Relaxed surfaces of P2S3 (P21/c)

Miller indices refer to the conventional cell with roughly a = 7.0 Å, b = 12.0 Å, c = 11.5 Å, beta = 103.8°. A slab's termination, or an adsorbate's site, needn't be the most stable one. Unless it was free, the lattice is the bulk crystal's, which may come from another functional.

A (023) slab (64 P and 96 S atoms), relaxed in r2SCAN+rVV10:
160
Lattice="6.992 0 0 1.4791 42.3694 0 0 0 28.1011" pbc="T T F"
P 2.136 38.679 6.828
P 2.164 36.35 6.936
S 1.2 24.834 7.066
S 2.609 13.99 7.289
S 1.887 17.31 7.42
S 4.102 39.158 7.418
S 4.137 35.972 7.598
S 6.514 14.835 7.77
P 6.304 3.104 7.903
S 1.283 3.861 7.863
S 5.692 18.14 8.002
S 5.099 25.003 8.02
P 1.525 15.346 8.101
S 5.092 4.755 8.426
S 7.921 39.21 8.481
P 7.099 25.064 8.624
S 7.933 35.982 8.616
P 5.134 16.225 8.676
P 0.669 18.468 8.711
P 4.706 37.642 8.753
P 3.726 25.252 9.662
S 7.48 26.852 9.69
P 1.332 37.651 9.848
P 6.322 1.848 9.871
P 1.87 4.068 9.881
P 4.919 12.149 9.994
S 7.465 23.648 10.147
S 1.909 15.607 10.162
P 4.891 9.829 10.255
S 6.847 30.234 10.387
S 3.339 37.696 10.428
S 5.475 41.071 10.351
P 5.497 4.979 10.484
S 1.3 2.164 10.561
S 6.895 12.615 10.562
S 6.095 33.535 10.627
S 5.708 16.377 10.692
P 0.669 17.236 10.684
S 4.299 27.017 10.659
S 0.508 5.496 10.765
S 3.761 31.007 10.935
S 6.85 9.44 10.957
P 3.605 19.16 10.959
S 5.554 20.024 10.959
S 4.278 23.839 11.116
S 5.113 3.015 11.157
S 2.898 34.292 11.233
S 4.413 6.316 11.343
P 5.754 31.55 11.258
S 2.393 41.131 11.318
S 2.352 20.795 11.427
P 6.26 26.65 11.405
S 7.256 37.681 11.447
S 3.719 12.826 11.608
P 6.243 24.346 11.73
P 2.372 32.363 11.88
P 4.863 34.649 11.946
P 4.389 41.173 11.936
S 3.651 9.614 11.953
P 0.463 11.175 11.989
P 3.585 17.955 12.946
P 6.109 20.209 12.982
P 8.001 41.289 12.967
S 3.309 0.516 13.104
P 4.083 11.348 13.068
P 2.186 28.345 13.11
P 2.18 26.029 13.315
S 6.153 31.764 13.323
S 1.219 14.776 13.437
S 4.749 39.668 13.371
P 2.731 21.095 13.487
S 6.087 11.379 13.654
S 5.542 18.304 13.665
S 4.15 28.822 13.733
S 2.596 3.803 13.831
S 4.72 21.631 13.828
S 1.88 7.132 13.902
S 2.956 32.488 13.896
P 4.898 33.369 13.886
S 0.108 0.648 14.015
S 4.128 25.628 14.086
S 2.355 19.144 14.199
P 7.808 35.276 14.215
S 2.759 36.157 14.205
S 6.507 4.645 14.273
S 1.639 22.474 14.27
S 5.686 7.972 14.436
S 5.14 14.898 14.447
S 1.565 39.824 14.368
P 1.504 5.181 14.614
S 3.017 11.5 14.664
S 7.958 28.977 14.731
P 2.055 0.247 14.786
S 6.554 36.881 14.778
P 7.145 14.928 15.033
S 0.926 25.76 14.998
P 3.529 40.3 14.991
P 5.118 6.067 15.119
P 4.706 27.357 15.134
P 0.651 8.321 15.155
P 3.773 15.101 16.112
S 0.585 16.662 16.148
P 1.325 27.472 16.165
P 7.844 33.996 16.156
P 3.343 36.283 16.221
P 4.984 1.93 16.371
S 0.516 13.45 16.493
S 1.883 5.481 16.674
S 5.451 30.964 16.655
P 6.446 41.996 16.697
S 6.815 19.96 16.758
S 3.321 27.515 16.783
P 6.953 37.095 16.843
S 6.114 23.261 16.944
S 2.816 34.353 16.868
S 6.95 2.437 16.985
S 5.674 6.252 17.143
P 0.631 7.116 17.142
S 4.377 16.836 17.144
S 1.954 37.639 17.167
S 3.728 20.781 17.336
P 3.567 9.04 17.417
S 5.519 9.899 17.409
S 8.408 41.629 17.442
S 4.333 13.661 17.539
S 2.936 24.112 17.54
S 6.612 35.11 17.474
P 5.73 21.297 17.617
S 7.231 27.574 17.75
S 2.376 30.95 17.673
S 5.86 38.412 17.715
P 6.337 16.447 17.847
S 2.326 10.67 17.939
S 3.763 2.628 17.954
P 6.309 14.127 18.107
P 2.366 22.208 18.22
P 4.906 24.428 18.23
P 4.382 30.994 18.253
P 0.51 1.024 18.439
S 5.227 41.794 18.411
P 8.001 31.004 19.348
P 3.567 7.808 19.39
P 6.094 10.051 19.425
P 4.128 1.212 19.478
S 4.773 32.664 19.485
S 4.785 29.436 19.62
S 6.136 21.521 19.675
P 2.711 10.93 20
S 6.129 1.273 20.081
S 5.536 8.136 20.099
S 2.953 22.415 20.238
P 4.924 23.173 20.198
S 4.713 11.441 20.331
S 1.578 32.674 20.503
S 2.349 8.966 20.681
S 1.613 29.488 20.683
S 1.627 12.286 20.812
S 3.036 1.442 21.035
P 3.55 32.295 21.165
P 3.578 29.966 21.273

A (10-1) slab (32 P and 48 S atoms), relaxed in r2SCAN+rVV10:
80
Lattice="11.9645 0 0 0 11.9922 0 0 0 31.3275" pbc="T T F"
S 10.619 4.429 6.713
S 9.176 7.11 8.187
P 9.729 5.077 8.272
S 7.837 4.2 8.591
S 11.214 10.536 9.649
P 9.279 11.38 9.662
S 5.857 1.482 9.9
S 10.979 4.75 9.929
S 9.804 1.391 10.034
P 8.053 7.35 9.958
P 7.089 5.251 10.259
S 4.381 10.842 11.411
P 0.214 11.281 11.374
P 4.954 0.873 11.478
S 9.502 7.386 11.508
S 8.32 10.666 11.461
P 11.156 1.362 11.656
S 3.075 1.781 11.784
P 10.099 5.394 11.792
S 8.209 4.476 11.9
P 4.343 6.601 12.935
S 6.24 7.512 12.855
S 11.382 10.156 12.976
S 6.208 1.235 13.115
P 3.258 10.63 13.194
P 9.457 10.991 13.184
S 4.923 4.606 13.26
S 9.962 1.037 13.378
S 1.232 4.358 13.362
P 2.334 0.753 13.478
P 7.337 6.733 14.506
S 11.703 7.074 14.749
S 8.456 10.264 14.657
S 4.725 10.587 14.72
P 6.36 4.645 14.81
S 3.454 7.29 14.779
P 0.277 5.044 14.886
P 5.355 0.581 14.987
S 3.469 1.521 15.106
S 10.339 4.18 15.166
S 6.576 7.813 16.161
S 1.481 10.472 16.221
P 11.56 11.411 16.34
P 4.673 6.949 16.442
S 1.496 4.703 16.549
P 10.555 7.347 16.517
S 0.226 1.406 16.608
S 5.212 4.919 16.578
S 8.459 1.729 16.67
P 9.578 5.26 16.822
P 2.616 11.239 17.85
S 6.953 10.956 17.949
S 3.718 7.634 17.965
P 7.458 1.002 18.143
P 1.692 1.362 18.133
S 0.028 7.386 18.067
S 10.707 10.757 18.212
S 5.533 1.836 18.351
P 0.607 5.391 18.393
S 10.675 4.48 18.473
S 8.706 7.516 19.427
P 6.816 6.598 19.535
S 1.875 10.211 19.544
P 5.759 10.63 19.671
S 7.413 4.606 19.819
P 11.961 11.119 19.849
S 0.569 1.151 19.917
S 8.595 1.327 19.867
P 4.736 0.712 19.953
P 9.826 6.741 21.069
S 7.111 10.602 21.293
P 8.862 4.643 21.369
S 5.936 7.242 21.398
S 11.058 10.51 21.428
P 7.636 0.613 21.665
S 5.701 1.457 21.678
S 9.078 7.792 22.736
S 7.739 4.882 23.141
P 7.186 6.915 23.055
S 6.296 7.563 24.615

A (10-2) slab (48 P and 72 S atoms), relaxed in r2SCAN+rVV10:
120
Lattice="11.9922 0 0 0 15.8514 0 0 0 31.5894" pbc="T T F"
S 4.503 2.319 6.698
S 1.493 10.245 6.698
P 5.114 2.469 8.499
P 0.882 10.395 8.499
S 7.137 3.031 8.692
S 10.851 10.957 8.692
S 10.53 0.517 9.158
S 7.459 8.442 9.158
S 4.783 0.636 9.471
S 1.213 8.562 9.471
S 4.196 4.037 9.571
S 1.8 11.963 9.571
P 11.385 2.262 9.975
P 6.603 10.188 9.975
S 1.393 1.619 10.082
S 4.603 9.545 10.082
P 6.715 6.839 10.318
P 11.273 14.765 10.318
P 7.341 3.301 10.777
P 10.647 11.227 10.777
P 4.637 7.643 10.999
P 1.36 15.569 10.999
P 5.225 4.023 11.415
P 0.771 11.949 11.415
P 5.393 0.655 11.54
P 0.603 8.58 11.54
S 7.382 1.329 11.565
S 10.606 9.255 11.565
S 1.608 5.063 11.7
S 4.388 12.988 11.7
S 10.675 2.388 12.013
S 7.314 10.314 12.013
S 7.836 6.902 12.109
S 10.152 14.828 12.109
S 4.451 2.314 12.427
S 1.546 10.24 12.427
S 1.04 0.093 13.061
P 10.993 0.633 13.102
S 4.957 8.019 13.061
P 6.995 8.558 13.102
P 0.929 5.307 13.484
P 5.067 13.232 13.484
S 10.901 5.894 13.576
S 7.088 13.82 13.576
S 7.46 3.677 14.189
S 10.528 11.603 14.189
S 1.231 3.506 14.496
S 1.815 6.916 14.527
S 4.765 11.432 14.496
S 4.182 14.841 14.527
S 10.268 0.92 14.861
S 7.721 8.846 14.861
S 4.539 4.635 15.117
P 6.515 5.349 15.056
S 1.457 12.561 15.117
P 11.474 13.275 15.056
P 6.73 1.976 15.243
P 11.258 9.902 15.243
P 10.621 6.233 15.655
P 7.367 14.158 15.655
P 4.625 2.687 15.935
P 1.371 10.613 15.935
P 0.734 6.943 16.347
P 5.262 14.869 16.347
P 0.519 3.571 16.533
S 10.535 4.285 16.473
P 5.478 11.497 16.533
S 7.453 12.21 16.473
S 1.724 0.074 16.728
S 4.272 8 16.728
S 7.811 2.004 17.062
S 7.228 5.414 17.093
S 10.178 9.93 17.062
S 10.761 13.339 17.093
S 1.464 5.243 17.4
S 4.532 13.169 17.4
S 4.905 3.026 18.013
S 1.092 10.951 18.013
P 6.925 3.613 18.106
P 11.063 11.539 18.106
P 0.999 0.362 18.487
S 10.953 0.901 18.528
P 4.997 8.287 18.487
S 7.036 8.827 18.528
S 10.447 6.605 19.162
S 7.542 14.531 19.162
S 1.84 2.018 19.481
S 4.156 9.943 19.481
S 4.679 6.531 19.576
S 1.317 14.457 19.576
S 7.604 3.857 19.89
S 10.385 11.783 19.89
P 6.599 0.339 20.049
S 1.386 7.59 20.025
P 11.389 8.265 20.049
S 4.61 15.516 20.025
P 11.221 4.897 20.174
P 6.767 12.823 20.174
P 10.633 1.277 20.591
P 7.356 9.202 20.591
P 1.345 5.619 20.813
P 4.651 13.545 20.813
P 0.719 2.08 21.271
P 5.277 10.006 21.271
S 7.39 7.301 21.507
S 10.599 15.227 21.507
P 5.389 6.657 21.615
P 0.607 14.583 21.615
S 10.192 4.882 22.018
S 7.796 12.808 22.018
S 7.209 0.358 22.118
S 10.779 8.283 22.118
S 1.463 0.477 22.432
S 4.534 8.403 22.432
S 1.141 5.889 22.898
S 4.855 13.814 22.898
P 11.111 6.451 23.09
P 6.878 14.377 23.09
S 10.499 6.6 24.892
S 7.489 14.526 24.892

A (11-3) slab (64 P and 96 S atoms), relaxed in r2SCAN+rVV10 with the first 88 atoms held:
160
Lattice="13.8817 0 0 -4.7048 19.3118 0 0 0 30.6277" pbc="T T F"
S 5.62 8.55 11.319
P 5.895 12.152 11.626
S 10.268 11.603 11.672
P 8.385 6.113 11.821
P 11.152 8.276 11.807
P -0.24 2.236 12.002
S 9.269 2.785 11.956
P 9.351 9.73 12.027
P 5.096 0.051 12.228
S 6.761 4.785 12.207
S 0.035 5.839 12.309
P -1.625 11.433 12.329
P 7.327 15.154 12.258
S 2.87 10.247 12.399
S 1.192 0.782 12.501
S -0.871 17.76 12.68
S 5.922 18.862 12.736
P 4.443 8.9 12.802
P 9.313 18.286 12.808
S 2.325 19.044 13.009
S 6.99 13.214 13.079
S 4.549 1.777 13.313
S 0.64 14.09 13.308
S 3.699 7.051 13.429
S 12.316 2.415 13.698
S 11.466 7.689 13.815
S -3.211 14.688 13.82
S 4.32 15.564 14.049
S 8.986 9.733 14.119
P 11.573 0.566 14.326
P 1.998 10.491 14.32
S 5.389 9.916 14.392
S -1.701 11.017 14.447
S 0.941 8.684 14.627
S 8.44 18.531 14.729
S 2.098 3.627 14.819
P -0.946 17.345 14.799
S 9.254 4.681 14.921
P 10.919 9.415 14.9
P 3.984 13.624 14.869
P 2.373 7.229 15.125
P 1.959 19.048 15.101
S 6.746 6.68 15.172
P 4.863 1.19 15.321
P 7.63 3.353 15.307
P 5.83 4.807 15.526
P 5.415 16.625 15.502
S 1.042 17.174 15.456
P -3.131 14.44 15.728
S -1.465 19.173 15.707
S 10.395 0.916 15.809
P 8.735 6.51 15.829
P 3.805 10.231 15.758
S -0.652 5.324 15.899
S 6.847 15.17 16.001
S 9.489 12.837 16.18
S 2.4 13.939 16.236
P 0.921 3.977 16.302
P 5.791 13.363 16.308
S -1.197 14.121 16.509
S 3.468 8.291 16.579
S 11 9.167 16.808
S -3.678 16.166 16.813
S 0.177 2.128 16.929
S 4.089 16.804 17.198
S 7.944 2.766 17.314
S 7.149 9.765 17.32
S 0.798 10.641 17.549
S 5.464 4.81 17.619
P 12.357 5.568 17.82
P 3.346 14.955 17.826
S 1.867 4.993 17.892
S 8.659 6.094 17.947
S 11.301 3.761 18.127
S 4.918 13.608 18.229
P 9.414 12.422 18.299
S 7.753 18.016 18.319
P 7.398 4.492 18.4
P 0.462 8.701 18.369
S 1.027 19.07 18.421
P 12.733 2.306 18.625
P -1.563 14.125 18.601
S 3.224 1.757 18.672
P -3.363 15.579 18.821
P -0.597 17.742 18.806
P 1.893 11.702 19.002
S -2.479 12.251 18.956
S 2.169 15.305 19.309
S 8.746 5.297 6.837
S 2.269 6.063 7.02
S 9.101 13.593 7.783
P 1.894 4.174 7.888
S 2.349 14.586 7.871
S -0.117 16.589 8.2
P 0.759 13.26 8.302
P 3.29 7.183 8.487
P -1.037 14.725 8.552
P 8.722 5.024 8.728
P 1.884 16.401 8.835
S 6.351 15.207 8.919
S 4.738 5.755 9.017
S 7.446 3.412 9.153
S 0.279 4.496 9.216
P 3.701 3.949 9.344
P 7.94 13.87 9.278
S 10.621 4.701 9.578
S 8.125 6.725 9.82
S 7.193 12.011 9.899
S 1.931 7.357 10.16
S 5.036 0.295 10.322
S 1.084 12.622 10.29
S 12.586 1.142 10.534
S -1.387 14.669 10.642
P 1.204 5.511 10.815
P 5.499 15.416 10.843
S 8.89 14.867 10.873
S 1.814 15.937 10.944
S 2.784 4.181 11.24
S 4.447 13.6 11.151
P 7.296 2.978 11.263
S -1.134 9.605 11.388
P 0.551 14.334 11.402
P 7.502 18.552 11.378
P 10.195 4.67 11.649
P -2.406 19.185 18.978
P 7.238 9.52 19.226
S 8.923 14.249 19.24
P 0.286 5.303 19.25
S 9.71 0.362 19.388
P 5.197 1.565 19.365
S 3.341 10.255 19.476
S 5.974 7.918 19.684
P 2.29 8.438 19.785
S -1.102 8.987 19.755
P 6.585 18.344 19.813
S 9.175 9.186 19.985
S -0.092 3.401 20.094
S 7.458 4.248 20.306
S 6.705 11.233 20.338
S 5.857 16.498 20.467
S 0.595 11.844 20.729
S -0.336 17.129 20.808
S -2.833 19.153 21.05
P 8.792 0.594 21.284
S 12.215 0.047 21.411
P -0.151 9.984 21.35
S 5.048 1.131 21.475
S 3.051 18.099 21.611
S 1.437 8.647 21.709
P 5.905 7.453 21.793
P -0.933 18.831 21.899
P 8.825 9.129 22.076
P 4.498 16.671 22.141
P 7.03 10.594 22.326
S 7.905 7.266 22.428
P 10.6 0.369 22.74
S 5.439 9.268 22.757
S -1.312 10.262 22.844
S 5.52 17.792 23.607
S -0.957 18.558 23.79
